Relaxed structures from a DFT study of a single Al adatom on Al(111) with Zn in a quarter of its top layer

They can include metastable forms and reference structures, such as a clean host or a free molecule. Learned potentials proposed many of the starting structures, and made any amorphous part.

A clean slab (Al60Zn4), relaxed in r2SCAN+rVV10 with the first 32 atoms held:
64
Lattice="11.284 0 0 5.642 9.7722 0 0 0 22.4" pbc="T T F"
Al 1.411 0.814 2
Al 4.232 0.814 2
Al 7.053 0.814 2
Al 9.874 0.814 2
Al 2.821 3.257 2
Al 5.642 3.257 2
Al 8.463 3.257 2
Al 11.284 3.257 2
Al 4.232 5.701 2
Al 7.053 5.701 2
Al 9.874 5.701 2
Al 12.695 5.701 2
Al 5.642 8.144 2
Al 8.463 8.144 2
Al 11.284 8.144 2
Al 14.105 8.144 2
Al 2.821 1.629 4.303
Al 5.642 1.629 4.303
Al 8.463 1.629 4.303
Al 11.284 1.629 4.303
Al 4.232 4.072 4.303
Al 7.053 4.072 4.303
Al 9.874 4.072 4.303
Al 12.695 4.072 4.303
Al 5.642 6.515 4.303
Al 8.463 6.515 4.303
Al 11.284 6.515 4.303
Al 14.105 6.515 4.303
Al 7.053 8.958 4.303
Al 9.874 8.958 4.303
Al 12.695 8.958 4.303
Al 15.515 8.958 4.303
Al 0 0 6.585
Al 2.821 0 6.585
Al 5.643 0 6.585
Al 8.463 0 6.585
Al 1.411 2.442 6.585
Al 4.231 2.443 6.581
Al 7.053 2.442 6.585
Al 9.873 2.443 6.581
Al 2.822 4.886 6.585
Al 5.642 4.886 6.585
Al 8.463 4.886 6.585
Al 11.284 4.886 6.585
Al 4.232 7.329 6.585
Al 7.053 7.329 6.581
Al 9.874 7.329 6.585
Al 12.695 7.329 6.581
Zn 1.411 0.814 8.84
Zn 7.053 0.814 8.84
Zn 4.232 5.701 8.84
Zn 9.874 5.701 8.84
Al 4.232 0.815 8.891
Al 9.873 0.815 8.891
Al 2.822 3.257 8.891
Al 5.641 3.257 8.891
Al 8.464 3.257 8.891
Al 11.283 3.257 8.891
Al 7.053 5.701 8.891
Al 12.695 5.701 8.891
Al 5.643 8.143 8.891
Al 8.462 8.143 8.891
Al 11.285 8.143 8.891
Al 14.104 8.143 8.891

A clean slab (Al60Zn4), relaxed in PBEsol with the first 32 atoms held:
64
Lattice="11.3542 0 0 5.6771 9.833 0 0 0 22.5393" pbc="T T F"
Al 1.419 0.819 2.012
Al 4.258 0.819 2.012
Al 7.096 0.819 2.012
Al 9.935 0.819 2.012
Al 2.839 3.278 2.012
Al 5.677 3.278 2.012
Al 8.516 3.278 2.012
Al 11.354 3.278 2.012
Al 4.258 5.736 2.012
Al 7.096 5.736 2.012
Al 9.935 5.736 2.012
Al 12.774 5.736 2.012
Al 5.677 8.194 2.012
Al 8.516 8.194 2.012
Al 11.354 8.194 2.012
Al 14.193 8.194 2.012
Al 2.838 1.639 4.33
Al 5.677 1.639 4.33
Al 8.516 1.639 4.33
Al 11.354 1.639 4.33
Al 4.258 4.097 4.33
Al 7.096 4.097 4.33
Al 9.935 4.097 4.33
Al 12.774 4.097 4.33
Al 5.677 6.555 4.33
Al 8.516 6.555 4.33
Al 11.354 6.555 4.33
Al 14.193 6.555 4.33
Al 7.096 9.014 4.33
Al 9.935 9.014 4.33
Al 12.774 9.014 4.33
Al 15.612 9.014 4.33
Al 0.002 0.001 6.609
Al 2.837 0.001 6.609
Al 5.679 0.001 6.609
Al 8.514 0.001 6.609
Al 1.419 2.456 6.609
Al 4.258 2.458 6.604
Al 7.096 2.456 6.609
Al 9.935 2.458 6.604
Al 2.84 4.918 6.609
Al 5.675 4.918 6.609
Al 8.518 4.918 6.609
Al 11.352 4.918 6.609
Al 4.258 7.373 6.609
Al 7.096 7.375 6.604
Al 9.935 7.373 6.609
Al 12.774 7.375 6.604
Zn 1.419 0.819 8.866
Al 4.258 0.821 8.918
Zn 7.096 0.819 8.866
Al 9.935 0.821 8.918
Al 2.84 3.277 8.918
Al 5.676 3.277 8.918
Al 8.517 3.277 8.918
Al 11.353 3.277 8.918
Zn 4.258 5.736 8.866
Al 7.096 5.738 8.918
Zn 9.935 5.736 8.866
Al 12.773 5.738 8.918
Al 5.678 8.193 8.918
Al 8.514 8.193 8.918
Al 11.356 8.193 8.918
Al 14.191 8.193 8.918

A clean slab (Al60Zn4), relaxed in RPBE with the first 32 atoms held:
64
Lattice="11.4993 0 0 5.7497 9.9587 0 0 0 22.8274" pbc="T T F"
Al 1.437 0.83 2.038
Al 4.312 0.83 2.038
Al 7.187 0.83 2.038
Al 10.062 0.83 2.038
Al 2.875 3.32 2.038
Al 5.75 3.32 2.038
Al 8.625 3.32 2.038
Al 11.499 3.32 2.038
Al 4.312 5.809 2.038
Al 7.187 5.809 2.038
Al 10.062 5.809 2.038
Al 12.937 5.809 2.038
Al 5.75 8.299 2.038
Al 8.624 8.299 2.038
Al 11.499 8.299 2.038
Al 14.374 8.299 2.038
Al 2.875 1.66 4.385
Al 5.75 1.66 4.385
Al 8.625 1.66 4.385
Al 11.499 1.66 4.385
Al 4.312 4.149 4.385
Al 7.187 4.149 4.385
Al 10.062 4.149 4.385
Al 12.937 4.149 4.385
Al 5.75 6.639 4.385
Al 8.624 6.639 4.385
Al 11.499 6.639 4.385
Al 14.374 6.639 4.385
Al 7.187 9.129 4.385
Al 10.062 9.129 4.385
Al 12.937 9.129 4.385
Al 15.812 9.129 4.385
Al 0.006 0.004 6.686
Al 2.869 0.004 6.686
Al 5.756 0.004 6.686
Al 8.618 0.004 6.686
Al 1.437 2.483 6.686
Al 4.312 2.49 6.683
Al 7.187 2.483 6.686
Al 10.062 2.49 6.683
Al 2.881 4.983 6.686
Al 5.744 4.983 6.686
Al 8.631 4.983 6.686
Al 11.493 4.983 6.686
Al 4.312 7.462 6.686
Al 7.187 7.469 6.683
Al 10.062 7.462 6.686
Al 12.937 7.469 6.683
Al 4.312 0.831 9.021
Al 10.062 0.831 9.021
Al 2.876 3.319 9.021
Al 5.748 3.319 9.021
Al 8.626 3.319 9.021
Al 11.498 3.319 9.021
Al 7.187 5.811 9.021
Al 12.937 5.811 9.021
Al 5.751 8.298 9.021
Al 8.623 8.298 9.021
Al 11.5 8.298 9.021
Al 14.373 8.298 9.021
Zn 1.437 0.83 9.058
Zn 7.187 0.83 9.058
Zn 4.312 5.809 9.058
Zn 10.062 5.809 9.058
